Relaxed structures from a DFT study of an O vacancy holding one H in amorphous In-Ga-Zn oxide (In:Ga:Zn = 1:3:2)

They can include metastable forms and reference structures, such as a clean host or a free molecule. Learned potentials proposed many of the starting structures, and made any amorphous part.

A periodic cell (Ga36HIn12O95Zn24, charge -1), relaxed in HSE06:
168
Lattice="12.808 0 0 0 12.808 0 0 0 12.808" pbc="T T T"
Ga 4.939 7.828 0.05
Zn 3.284 10.529 0.102
Ga 1.871 7.875 0.321
Ga 4.775 4.751 0.412
O 1.583 9.697 0.361
O 7.899 12.57 0.441
O 10.604 1.65 0.546
O 0.599 2.81 0.464
O 10.391 7.862 0.724
O 7.706 2.315 0.914
O 9.89 4.521 0.902
O 4.814 9.465 0.899
Ga 8.136 10.838 0.884
In 1.759 1.014 0.987
O 5.156 0.216 1.175
O 5.172 6.409 1.206
O 12.086 10.63 1.352
Ga 6.855 0.797 1.525
O 2.705 11.984 1.502
In 10.987 12.43 1.463
O 5.352 3.522 1.609
O 7.964 7.229 1.662
Ga 10.275 2.952 1.822
Zn 9.599 6.206 1.85
O 2.409 7.603 2.057
O 9.545 10.87 2.081
O 0.186 0.221 2.249
Ga 0.688 3.5 2.224
Zn 1.003 11.154 2.154
In 10.918 9.174 2.3
O 7.114 10.29 2.307
O 2.333 2.598 2.365
Ga 6.474 6.656 2.548
Ga 4.133 12.355 2.59
Zn 7.188 3.498 2.666
Ga 5.446 9.567 2.686
O 11.816 2.991 2.914
O 12.378 7.886 2.945
O 0.839 5.139 2.95
O 9.072 2.83 3.249
Zn 2.558 5.989 3.219
O 7.215 0.401 3.259
O 10.38 0.482 3.255
In 4.138 3.086 3.304
Ga 1.302 8.358 3.319
O 7.301 5.335 3.529
O 5.769 7.997 3.571
O 4.565 10.895 3.569
O 4.211 5.22 3.696
O 10.194 5.886 3.658
O 1.319 10.107 3.695
Ga 8.366 10.451 3.735
O 3.961 0.898 3.886
Ga 8.8 0.984 4.021
O 9.652 9.123 3.954
In 12.225 0.932 4.114
O 6.118 2.758 4.19
In 12.287 6.224 4.266
Zn 10.571 3.696 4.52
Zn 5.885 0.923 4.695
Ga 8.653 5.79 4.718
O 1.645 7.147 4.694
O 1.093 1.818 4.94
O 8.8 11.898 4.981
Ga 2.622 0.926 5.249
O 7.162 9.934 5.153
O 12.2 11.85 5.176
Ga 0.894 10.842 5.341
O 2.388 11.919 5.419
O 3.707 3.321 5.517
Ga 4.578 4.981 5.471
O 11.934 4.718 5.642
Zn 6.103 8.342 5.575
Ga 9.815 8.424 5.623
O 8.312 1.6 5.748
O 11.225 2.096 5.657
Zn 7.359 3.345 5.685
O 11.478 7.682 5.712
O 9.094 4.369 5.784
O 8.372 7.262 5.85
O 4.228 8.933 5.774
In 4.161 10.931 5.874
Zn 10.525 11.595 6.024
O 5.731 12.337 5.984
Zn 0.215 3.173 6.08
Ga 7.337 11.472 6.137
O 6.228 4.766 6.288
In 2.719 7.68 6.464
O 1.018 9.501 6.54
Ga 9.84 1.731 6.788
O 9.874 9.89 6.759
O 3.904 5.95 6.862
O 3.226 1.179 6.992
Ga 12.58 8.258 7.018
Ga 3.16 3.023 7.243
Zn 10.542 4.749 7.261
O 1.48 3.548 7.449
O 10.246 0.088 7.526
O 6.352 7.781 7.505
O 0.974 6.98 7.581
O 9.864 6.438 7.943
Ga 8.059 7.049 7.88
O 3.548 11.134 8.011
O 7.58 11.244 7.952
O 9.701 2.913 8.179
In 5.612 4.995 8.238
Zn 0.913 5.153 8.261
Ga 8.999 10.143 8.344
O 3.265 8.305 8.435
Ga 3.348 0.069 8.471
O 11.97 4.339 8.556
O 11.78 8.751 8.604
O 4.178 3.45 8.737
O 6.79 3.067 8.763
Ga 5.016 7.923 8.773
O 5.072 0.494 9.125
O 7.385 5.803 9.105
O 8.793 8.481 9.088
Ga 10.492 7.568 9.213
Ga 10.219 0.121 9.343
H 12.435 11.83 9.296
Ga 8.415 2.657 9.423
Zn 1.613 7.745 9.386
Zn 12.703 10.274 9.447
Zn 6.8 12.313 9.404
Ga 5.353 2.25 9.537
Ga 3.342 10.11 9.585
O 9.825 11.12 9.688
Ga 11.918 3.083 9.825
O 4.944 6.328 9.79
O 8.471 0.79 9.915
O 5.074 9.399 9.853
O 1.584 9.562 10.03
O 1.511 5.893 10.051
O 11.096 1.442 10.289
In 1.725 0.49 10.461
O 0.742 2.476 10.57
Zn 3.314 5.926 10.832
O 11.152 6.922 10.755
Ga 6.859 6.158 10.862
Zn 12.71 5.65 11.104
Zn 6.415 9.794 11.148
O 8.702 3.165 11.209
O 3.451 11.37 11.177
O 6.403 11.669 11.166
O 5.746 1.916 11.291
O 11.415 4.194 11.294
O 11.634 9.677 11.449
Ga 10.024 10.587 11.439
O 8.61 6.111 11.617
In 4.796 0.117 11.785
O 6.042 4.823 11.84
O 6.471 7.856 11.761
Zn 2.059 3.203 11.89
Ga 9.718 4.664 11.861
O 2.96 1.351 12.047
O 3.334 7.569 12.022
In 9.017 1.087 12.054
Zn 12.193 1.669 12.099
O 0.528 12.742 12.13
Zn 6.854 3.167 12.24
Ga 11.626 7.959 12.19
O 8.517 9.776 12.201
O 10.329 12.175 12.224
O 3.208 4.644 12.299
Zn 0.217 10.819 12.345
O 0.363 7.05 12.516
Zn 8.41 7.774 12.697

A periodic cell (Ga36In12O96Zn24), relaxed in r2SCAN:
168
Lattice="12.808 0 0 0 12.808 0 0 0 12.808" pbc="T T T"
Ga 4.791 4.726 0.349
Ga 1.884 7.88 0.289
O 1.589 9.71 0.258
O 0.652 2.889 0.417
O 7.971 12.71 0.389
O 10.597 1.659 0.572
O 10.385 7.903 0.697
O 4.79 9.526 0.719
Ga 8.163 10.956 0.811
O 9.944 4.552 0.908
In 1.732 1.063 1.024
O 5.201 0.308 1.146
O 7.712 2.481 1.054
O 5.148 6.415 1.141
O 2.734 12.004 1.401
Ga 6.917 0.889 1.515
O 12.121 10.638 1.489
In 11.026 12.468 1.509
O 5.295 3.541 1.614
O 7.97 7.236 1.604
Ga 10.222 2.967 1.845
Zn 9.594 6.225 1.84
O 2.426 7.638 2.031
O 9.524 10.931 2.074
Ga 0.663 3.554 2.2
O 7.087 10.393 2.204
Zn 1.057 11.207 2.223
O 0.234 0.24 2.348
In 10.855 9.194 2.326
O 2.291 2.612 2.406
Ga 6.466 6.667 2.471
Ga 5.452 9.584 2.507
Ga 4.152 12.415 2.502
Zn 7.165 3.556 2.687
O 11.813 3.002 2.905
O 0.828 5.195 2.906
O 12.361 7.929 2.928
Zn 2.56 6.011 3.187
O 7.229 0.41 3.268
O 10.381 0.488 3.316
O 9.09 2.866 3.336
In 4.12 3.119 3.303
Ga 1.294 8.375 3.29
O 4.566 10.905 3.433
O 7.273 5.373 3.51
O 5.821 8.066 3.452
O 4.205 5.259 3.709
O 10.169 5.954 3.664
O 1.457 10.113 3.713
Ga 8.283 10.542 3.698
O 3.992 0.902 3.863
O 9.532 9.169 3.949
Ga 8.806 1.026 4.075
In 12.233 0.979 4.161
O 6.133 2.796 4.226
In 12.276 6.255 4.256
Zn 10.562 3.721 4.556
Zn 5.894 0.952 4.655
Ga 8.618 5.826 4.711
O 1.603 7.139 4.666
O 1.112 1.84 5.009
O 8.758 11.928 5.024
O 6.963 10.083 5.094
O 12.211 11.836 5.143
Ga 2.65 0.955 5.245
Ga 0.914 10.859 5.34
O 2.432 11.933 5.365
O 3.709 3.297 5.52
Ga 4.583 4.971 5.473
Zn 6.188 8.305 5.505
In 4.116 10.713 5.534
Ga 9.792 8.453 5.605
O 4.247 8.731 5.594
O 11.233 2.137 5.695
Zn 7.387 3.361 5.735
O 11.934 4.751 5.657
O 11.475 7.761 5.679
O 8.33 1.605 5.834
O 9.083 4.433 5.807
O 8.29 7.336 5.811
Zn 10.531 11.602 5.974
Zn 0.21 3.207 6.105
O 5.631 12.407 6.097
Ga 7.329 11.489 6.212
O 6.248 4.816 6.27
In 2.716 7.601 6.426
O 1.064 9.521 6.543
O 9.808 9.936 6.722
Ga 9.889 1.697 6.868
O 3.854 5.857 6.903
O 3.279 1.167 7.014
Ga 12.589 8.299 7.003
Ga 3.17 3.035 7.268
Zn 10.522 4.778 7.278
O 10.443 0.066 7.543
O 1.472 3.51 7.496
O 6.366 7.885 7.51
O 0.961 6.995 7.58
Ga 4.475 12.744 7.635
O 3.775 11.093 7.792
O 9.872 6.524 7.879
Ga 8.061 7.136 7.887
O 7.59 11.276 8.019
O 9.76 2.949 8.199
In 5.632 5.036 8.233
Zn 0.921 5.163 8.225
O 3.315 8.343 8.335
Ga 9.073 10.218 8.371
O 11.97 4.397 8.58
O 11.745 8.82 8.565
O 6.833 3.166 8.767
O 4.194 3.457 8.753
Ga 5.046 7.979 8.799
O 5.314 0.551 9.094
O 7.418 5.867 9.089
O 8.826 8.552 9.13
Ga 10.504 7.59 9.21
Ga 11.076 12.741 9.263
Ga 8.45 2.654 9.425
Zn 1.719 7.72 9.365
Ga 3.348 10.175 9.388
Zn 12.74 10.151 9.548
O 0.002 12.082 9.465
Ga 5.422 2.334 9.572
Zn 7.001 12.364 9.593
O 10.039 11.162 9.653
Ga 11.937 3.077 9.792
O 4.96 6.366 9.78
O 5.006 9.445 9.918
O 8.363 0.866 9.963
O 1.548 5.877 10.011
O 1.676 9.54 9.962
O 11.056 1.464 10.339
O 0.781 2.34 10.465
In 1.502 0.244 10.638
O 11.212 6.9 10.719
Zn 3.347 5.893 10.783
Ga 6.928 6.162 10.86
O 3.213 11.598 10.907
Zn 12.768 5.626 11.084
O 8.763 3.207 11.216
Zn 6.39 9.801 11.199
O 5.685 2.012 11.34
O 11.499 4.142 11.328
O 6.294 11.673 11.257
O 11.685 9.651 11.443
Ga 10.059 10.563 11.4
O 8.684 6.148 11.597
Zn 2.092 3.162 11.747
O 6.5 7.863 11.726
In 4.752 0.2 11.784
O 6.105 4.814 11.816
In 9.211 1.032 11.869
Ga 9.779 4.684 11.862
O 2.883 1.306 11.958
O 3.315 7.542 11.96
O 8.502 9.834 12.14
Zn 12.171 1.853 12.165
Zn 6.97 3.166 12.242
O 3.237 4.585 12.204
Ga 11.65 7.92 12.19
O 10.407 12.097 12.269
O 0.392 12.777 12.394
O 0.384 7.01 12.518
Zn 0.111 10.829 12.488
Zn 8.438 7.823 12.663
Zn 3.226 10.593 12.71
Ga 4.925 7.823 12.768

A periodic cell (Ga36HIn12O95Zn24, charge +1), relaxed in r2SCAN:
168
Lattice="12.808 0 0 0 12.808 0 0 0 12.808" pbc="T T T"
Zn 3.23 10.576 0.031
O 0.482 2.825 0.174
Ga 1.853 7.859 0.224
Ga 4.808 4.773 0.36
O 10.501 1.64 0.536
O 7.757 12.547 0.583
In 1.635 0.983 0.811
O 7.79 2.278 0.846
O 9.957 4.535 0.801
O 10.337 7.807 0.774
O 4.769 9.512 0.794
Ga 8.092 10.819 0.887
O 5.048 0.337 1.111
O 5.094 6.427 1.201
O 2.584 11.918 1.435
O 12.166 10.677 1.491
In 10.918 12.469 1.498
Ga 6.747 0.908 1.568
O 5.457 3.538 1.575
O 7.936 7.056 1.646
Ga 10.066 2.95 1.789
Zn 9.644 6.152 1.826
Ga 0.518 3.605 1.935
O 2.402 7.819 1.982
O 2.139 2.632 2.097
O 9.526 10.879 2.068
O 0.114 0.347 2.251
In 10.882 9.198 2.285
O 7.072 10.29 2.319
Ga 6.415 6.691 2.522
Zn 0.913 11.373 2.452
Ga 4.037 12.422 2.491
Ga 5.366 9.599 2.608
O 0.773 5.235 2.681
O 11.711 3.085 2.795
O 12.412 7.983 2.889
In 3.932 3.071 2.963
Zn 7.006 3.488 3.005
Zn 2.497 6.064 3.05
O 10.243 0.69 3.213
O 8.91 3.021 3.283
Ga 1.317 8.502 3.314
O 6.946 0.923 3.385
O 5.723 8.05 3.509
O 4.482 10.954 3.465
O 3.805 0.996 3.708
O 3.943 5.046 3.687
O 10.091 5.908 3.681
Ga 8.321 10.432 3.747
O 6.93 5.444 3.835
O 9.615 9.118 3.944
O 1.334 10.209 3.899
Ga 8.669 1.097 4.078
In 12.172 1.163 4.051
In 12.314 6.309 4.157
O 5.564 3.086 4.407
Zn 10.599 3.846 4.46
O 1.657 7.186 4.583
Ga 8.555 5.794 4.787
O 1.115 1.99 4.906
O 8.72 11.977 4.897
Zn 5.526 1.232 5.023
O 12.129 12.027 5.036
Ga 5.207 4.875 5.092
Ga 2.609 1.071 5.227
O 7.131 9.974 5.166
O 12.052 4.838 5.54
Zn 6.105 8.369 5.543
O 4.193 8.905 5.54
Ga 0.809 11.079 5.481
O 2.358 12.08 5.543
O 11.283 2.268 5.631
Ga 9.864 8.441 5.615
O 11.574 7.796 5.67
In 4.119 10.9 5.664
O 9.226 4.458 5.844
O 8.379 1.629 5.873
O 8.405 7.309 5.878
Zn 10.489 11.658 5.921
O 5.676 12.342 5.968
Zn 0.324 3.329 6.115
Ga 7.303 11.536 6.126
In 2.946 7.41 6.255
O 3.921 1.485 6.435
O 6.522 4.709 6.417
O 4.237 5.794 6.454
Zn 7.761 3.328 6.606
O 9.946 9.949 6.709
Ga 10.013 1.73 6.796
Ga 12.601 8.378 7.041
O 0.657 10.025 6.953
O 1.846 3.774 7.24
Zn 10.654 4.929 7.152
O 1.092 7.094 7.39
O 10.434 0.103 7.531
O 6.415 7.882 7.459
Ga 3.964 0.277 7.837
Ga 8.101 7.093 7.88
O 3.747 11.255 7.859
O 7.697 11.347 7.926
O 9.947 6.535 7.965
O 9.646 2.949 8.127
In 5.443 5.014 8.144
Zn 0.935 5.265 8.064
O 12.106 4.192 8.2
O 3.407 8.315 8.161
Ga 9.101 10.213 8.31
Ga 2.415 2.822 8.66
O 6.862 3.059 8.671
Ga 5.101 7.958 8.732
O 11.932 8.797 8.714
O 2.515 0.989 8.775
Zn 0.301 10.556 8.938
O 5.328 0.59 9.036
O 7.335 5.837 9.032
O 4.125 3.518 9.117
O 8.85 8.57 9.101
Zn 1.863 7.697 9.182
Ga 10.562 7.676 9.256
Ga 10.324 0.179 9.359
Ga 3.608 10.297 9.432
Zn 6.945 12.348 9.416
Ga 8.464 2.681 9.466
Ga 5.446 2.334 9.613
Ga 12.091 3.16 9.677
O 4.883 6.359 9.703
O 10.009 11.156 9.654
O 5.177 9.425 9.827
O 1.552 5.938 9.902
O 1.875 9.502 9.9
O 8.603 0.811 9.957
O 11.437 1.452 10.147
O 1.137 2.999 10.059
In 1.53 12.686 10.332
Zn 3.327 5.822 10.79
Ga 6.894 6.173 10.797
O 11.144 6.872 10.771
H 1.75 9.551 10.903
Zn 12.801 5.684 11.026
O 3.397 11.456 10.996
O 11.487 4.218 11.099
O 6.397 11.705 11.139
O 8.753 3.224 11.196
Zn 6.519 9.811 11.158
O 5.904 1.926 11.335
Ga 9.99 10.568 11.415
O 8.629 6.138 11.56
O 11.53 9.622 11.633
In 4.778 0.186 11.707
O 6.467 7.843 11.74
O 2.835 1.218 11.834
Zn 2.123 3.111 11.764
Ga 9.806 4.725 11.755
O 6.045 4.85 11.773
O 3.327 7.477 11.962
In 8.835 1.036 12.131
Zn 11.992 1.645 12.071
Ga 11.587 7.881 12.237
O 8.443 9.768 12.18
O 10.214 12.162 12.243
O 0.342 12.76 12.193
Zn 6.959 3.292 12.29
O 3.221 4.576 12.295
Zn 0.048 10.837 12.443
O 0.344 6.966 12.534
O 1.588 9.633 12.504
Zn 8.387 7.733 12.71
Ga 4.91 7.834 12.792

A periodic cell (Ga36HIn12O95Zn24, charge +1), relaxed in HSE06:
168
Lattice="12.808 0 0 0 12.808 0 0 0 12.808" pbc="T T T"
Zn 3.23 10.577 0.034
O 0.483 2.817 0.187
Ga 1.849 7.867 0.227
Ga 4.819 4.777 0.36
O 10.498 1.634 0.549
O 7.754 12.528 0.575
In 1.623 0.978 0.819
O 7.763 2.252 0.806
O 9.963 4.532 0.809
O 10.341 7.817 0.786
O 4.773 9.506 0.797
Ga 8.108 10.812 0.9
O 5.054 0.322 1.103
O 5.112 6.424 1.206
O 2.58 11.924 1.438
O 12.16 10.673 1.497
In 10.919 12.463 1.516
Ga 6.751 0.89 1.558
O 5.451 3.538 1.571
O 7.939 7.051 1.652
Ga 10.087 2.953 1.794
Zn 9.646 6.15 1.835
Ga 0.52 3.594 1.947
O 2.374 7.813 1.986
O 2.141 2.624 2.097
O 9.536 10.874 2.078
O 0.106 0.342 2.256
In 10.886 9.198 2.292
O 7.086 10.283 2.327
Zn 0.912 11.369 2.448
Ga 6.423 6.693 2.533
Ga 4.038 12.418 2.482
Ga 5.377 9.603 2.606
O 0.756 5.224 2.695
O 11.716 3.074 2.8
In 3.933 3.066 2.946
O 12.393 7.976 2.919
Zn 6.999 3.481 3.013
Zn 2.477 6.056 3.065
O 10.245 0.679 3.223
O 8.91 3.01 3.264
Ga 1.301 8.491 3.32
O 6.955 0.932 3.37
O 5.725 8.055 3.503
O 4.488 10.956 3.453
O 3.797 0.993 3.69
O 3.924 5.022 3.686
O 10.085 5.89 3.692
O 6.931 5.444 3.845
Ga 8.328 10.427 3.756
O 9.63 9.125 3.95
O 1.308 10.198 3.895
Ga 8.67 1.101 4.076
In 12.167 1.156 4.054
In 12.303 6.302 4.167
O 5.546 3.077 4.391
Zn 10.589 3.839 4.475
O 1.654 7.187 4.588
Ga 8.554 5.788 4.801
O 1.109 1.97 4.899
O 8.715 11.974 4.896
Zn 5.513 1.221 5.009
O 12.132 12.033 5.042
Ga 5.186 4.856 5.087
Ga 2.602 1.053 5.203
O 7.152 9.964 5.176
O 12.048 4.833 5.54
Zn 6.091 8.383 5.546
O 4.183 8.924 5.532
Ga 0.804 11.075 5.473
O 2.357 12.064 5.523
O 11.286 2.261 5.628
Ga 9.865 8.443 5.619
O 11.564 7.782 5.686
In 4.118 10.909 5.657
O 8.394 1.634 5.866
O 9.212 4.453 5.86
O 8.42 7.301 5.888
Zn 10.488 11.663 5.922
O 5.681 12.322 5.939
Zn 0.336 3.328 6.096
Ga 7.307 11.529 6.125
In 2.951 7.424 6.244
O 3.905 1.457 6.413
O 6.475 4.662 6.423
O 4.234 5.817 6.429
Zn 7.76 3.323 6.65
O 9.955 9.951 6.709
Ga 10.018 1.728 6.793
O 0.639 10.029 6.943
Ga 12.604 8.376 7.037
O 1.834 3.771 7.247
Zn 10.65 4.928 7.165
O 1.101 7.102 7.375
O 10.441 0.108 7.539
O 6.408 7.881 7.458
Ga 3.953 0.281 7.833
Ga 8.097 7.107 7.889
O 3.743 11.264 7.856
O 7.712 11.351 7.92
O 9.928 6.525 7.989
O 9.667 2.928 8.138
In 5.415 5.047 8.127
Zn 0.935 5.273 8.066
O 3.41 8.327 8.135
O 12.103 4.215 8.225
Ga 9.118 10.228 8.309
Ga 2.421 2.831 8.662
O 6.91 3.056 8.673
Ga 5.092 7.964 8.727
O 11.935 8.791 8.706
O 2.536 1.004 8.801
Zn 0.316 10.563 8.923
O 5.364 0.606 8.958
O 7.301 5.868 9.038
O 4.147 3.515 9.065
O 8.86 8.584 9.086
Zn 1.874 7.708 9.157
Ga 10.562 7.681 9.249
Ga 10.338 0.192 9.363
Ga 3.616 10.319 9.434
Zn 6.944 12.356 9.407
Ga 8.495 2.668 9.48
Ga 5.463 2.333 9.555
Ga 12.107 3.175 9.692
O 4.84 6.364 9.675
O 10.013 11.17 9.663
O 5.17 9.427 9.822
O 1.546 5.962 9.901
O 1.899 9.508 9.897
O 8.627 0.811 9.987
O 11.451 1.464 10.15
O 1.152 3.021 10.062
In 1.537 12.688 10.338
Zn 3.313 5.83 10.801
Ga 6.913 6.173 10.81
O 11.14 6.899 10.771
H 1.766 9.557 10.891
Zn 12.791 5.716 11.023
O 3.409 11.47 10.999
O 11.488 4.237 11.102
O 6.372 11.717 11.122
O 8.759 3.226 11.201
Zn 6.509 9.82 11.155
O 5.86 1.931 11.288
Ga 9.988 10.58 11.422
O 8.641 6.136 11.567
O 11.518 9.631 11.643
In 4.774 0.2 11.714
O 6.463 7.842 11.739
Zn 2.128 3.101 11.781
Ga 9.808 4.716 11.768
O 6.054 4.861 11.78
O 2.828 1.208 11.856
O 3.329 7.47 11.989
Zn 11.993 1.629 12.083
In 8.845 1.026 12.152
Zn 6.94 3.265 12.244
Ga 11.577 7.894 12.241
O 8.443 9.776 12.185
O 0.35 12.758 12.197
O 3.239 4.569 12.292
O 10.216 12.16 12.27
Zn 0.046 10.832 12.448
O 0.334 6.988 12.539
O 1.594 9.635 12.499
Zn 8.386 7.732 12.718
Ga 4.915 7.828 12.802

A periodic cell (Ga36HIn12O95Zn24, charge +1), relaxed in r2SCAN:
168
Lattice="12.808 0 0 0 12.808 0 0 0 12.808" pbc="T T T"
Zn 3.204 10.511 0.026
O 0.48 2.791 0.171
O 1.532 9.654 0.23
Ga 4.791 4.774 0.33
Ga 1.849 7.845 0.295
O 10.503 1.622 0.561
O 7.752 12.541 0.578
In 1.628 0.969 0.847
O 9.958 4.518 0.812
O 10.334 7.802 0.784
O 4.773 9.495 0.817
O 7.801 2.273 0.916
Ga 8.071 10.805 0.895
O 5.067 0.338 1.149
O 5.1 6.41 1.191
O 2.616 11.948 1.433
O 5.46 3.541 1.538
O 12.081 10.674 1.514
In 10.906 12.451 1.525
Ga 6.77 0.878 1.609
O 7.933 7.044 1.637
Ga 10.062 2.934 1.805
Zn 9.644 6.148 1.816
Ga 0.507 3.584 1.936
O 2.445 7.694 2.042
O 2.141 2.628 2.106
O 9.482 10.877 2.101
O 0.13 0.3 2.28
In 10.853 9.183 2.32
O 7.035 10.309 2.33
Zn 0.94 11.269 2.332
Ga 6.415 6.678 2.517
Ga 4.047 12.391 2.504
Ga 5.354 9.575 2.628
O 0.746 5.207 2.693
O 11.711 3.054 2.806
In 3.958 3.053 2.934
O 12.421 7.99 2.896
Zn 7.035 3.513 2.969
Zn 2.481 5.993 3.095
O 10.24 0.663 3.245
O 8.914 2.997 3.304
Ga 1.347 8.464 3.314
O 6.956 0.82 3.427
O 5.738 8.03 3.52
O 4.477 10.934 3.504
O 3.826 0.984 3.699
O 3.943 4.997 3.714
O 10.094 5.908 3.669
O 6.941 5.432 3.828
Ga 8.282 10.442 3.76
O 1.378 10.191 3.864
O 9.557 9.105 3.957
Ga 8.675 1.077 4.108
In 12.182 1.13 4.06
In 12.301 6.312 4.158
O 5.614 3.062 4.352
Zn 10.611 3.83 4.463
O 1.623 7.146 4.611
Ga 8.563 5.795 4.776
O 1.118 1.953 4.95
O 8.693 11.957 4.946
Zn 5.561 1.208 4.967
O 12.107 12.008 5.048
Ga 5.223 4.815 5.102
Ga 2.64 1.059 5.197
O 7.043 9.997 5.166
Ga 0.798 11.056 5.422
O 12.051 4.837 5.545
O 4.159 8.813 5.531
O 11.291 2.251 5.643
Zn 6.092 8.335 5.56
Ga 9.835 8.434 5.627
O 2.348 12.078 5.572
O 11.541 7.794 5.658
In 4.049 10.798 5.67
O 9.252 4.471 5.831
O 8.387 1.61 5.891
O 8.379 7.297 5.881
Zn 10.477 11.64 5.945
Zn 0.313 3.325 6.11
O 5.615 12.344 6.093
Ga 7.275 11.513 6.172
In 2.921 7.302 6.279
O 3.968 1.523 6.385
O 6.538 4.65 6.424
O 4.246 5.704 6.468
Zn 7.83 3.332 6.621
O 9.893 9.944 6.716
Ga 10.024 1.714 6.813
O 0.64 10.013 6.897
Ga 12.581 8.373 7.024
Zn 10.671 4.949 7.145
O 1.831 3.809 7.225
O 1.04 7.085 7.41
O 6.411 7.868 7.478
O 10.452 0.097 7.56
Ga 4.297 0.19 7.631
Ga 8.1 7.085 7.89
O 3.784 11.236 7.853
H 1.838 0.595 7.984
O 9.953 6.542 7.962
O 7.679 11.336 7.965
O 9.559 2.953 8.1
Zn 0.885 5.28 8.083
O 3.4 8.145 8.147
O 12.089 4.138 8.199
In 5.473 4.982 8.159
Ga 9.09 10.198 8.338
O 2.531 0.949 8.563
Ga 2.424 2.876 8.63
Ga 5.086 7.932 8.747
O 11.887 8.822 8.682
O 6.818 3.082 8.76
Zn 0.383 10.479 8.917
O 7.36 5.813 9.032
O 5.337 0.587 9.069
O 4.104 3.468 9.147
O 8.836 8.555 9.122
Zn 1.801 7.779 9.232
Ga 10.56 7.679 9.264
Ga 10.307 0.168 9.386
Ga 8.441 2.683 9.493
Ga 3.524 10.282 9.455
Zn 6.965 12.339 9.478
Ga 5.433 2.321 9.695
Ga 12.101 3.144 9.706
O 4.925 6.322 9.742
O 9.99 11.15 9.676
O 5.116 9.412 9.823
O 1.844 9.582 9.813
O 1.535 5.953 9.898
O 8.585 0.809 9.971
O 1.157 2.927 10.028
O 11.4 1.456 10.178
In 1.543 12.59 10.469
Zn 3.3 5.873 10.785
Ga 6.878 6.148 10.792
O 11.141 6.876 10.779
Zn 12.802 5.703 11.037
O 11.497 4.225 11.104
Zn 6.476 9.775 11.144
O 3.412 11.433 11.071
O 8.756 3.196 11.231
O 6.396 11.667 11.171
O 5.896 1.883 11.402
Ga 9.986 10.56 11.44
O 8.62 6.116 11.566
O 11.528 9.609 11.624
O 6.455 7.829 11.737
In 4.786 0.137 11.779
O 2.812 1.189 11.806
Zn 2.118 3.093 11.758
Ga 9.807 4.712 11.766
O 6.052 4.808 11.767
O 3.302 7.504 11.984
Zn 11.99 1.577 12.092
In 8.841 1.036 12.15
O 8.442 9.753 12.197
O 10.207 12.163 12.249
O 3.205 4.576 12.264
Ga 11.59 7.878 12.254
O 0.324 12.695 12.27
Zn 6.948 3.268 12.357
O 0.347 6.966 12.547
Zn 0.058 10.746 12.469
Zn 8.381 7.723 12.7
Ga 4.901 7.828 12.801
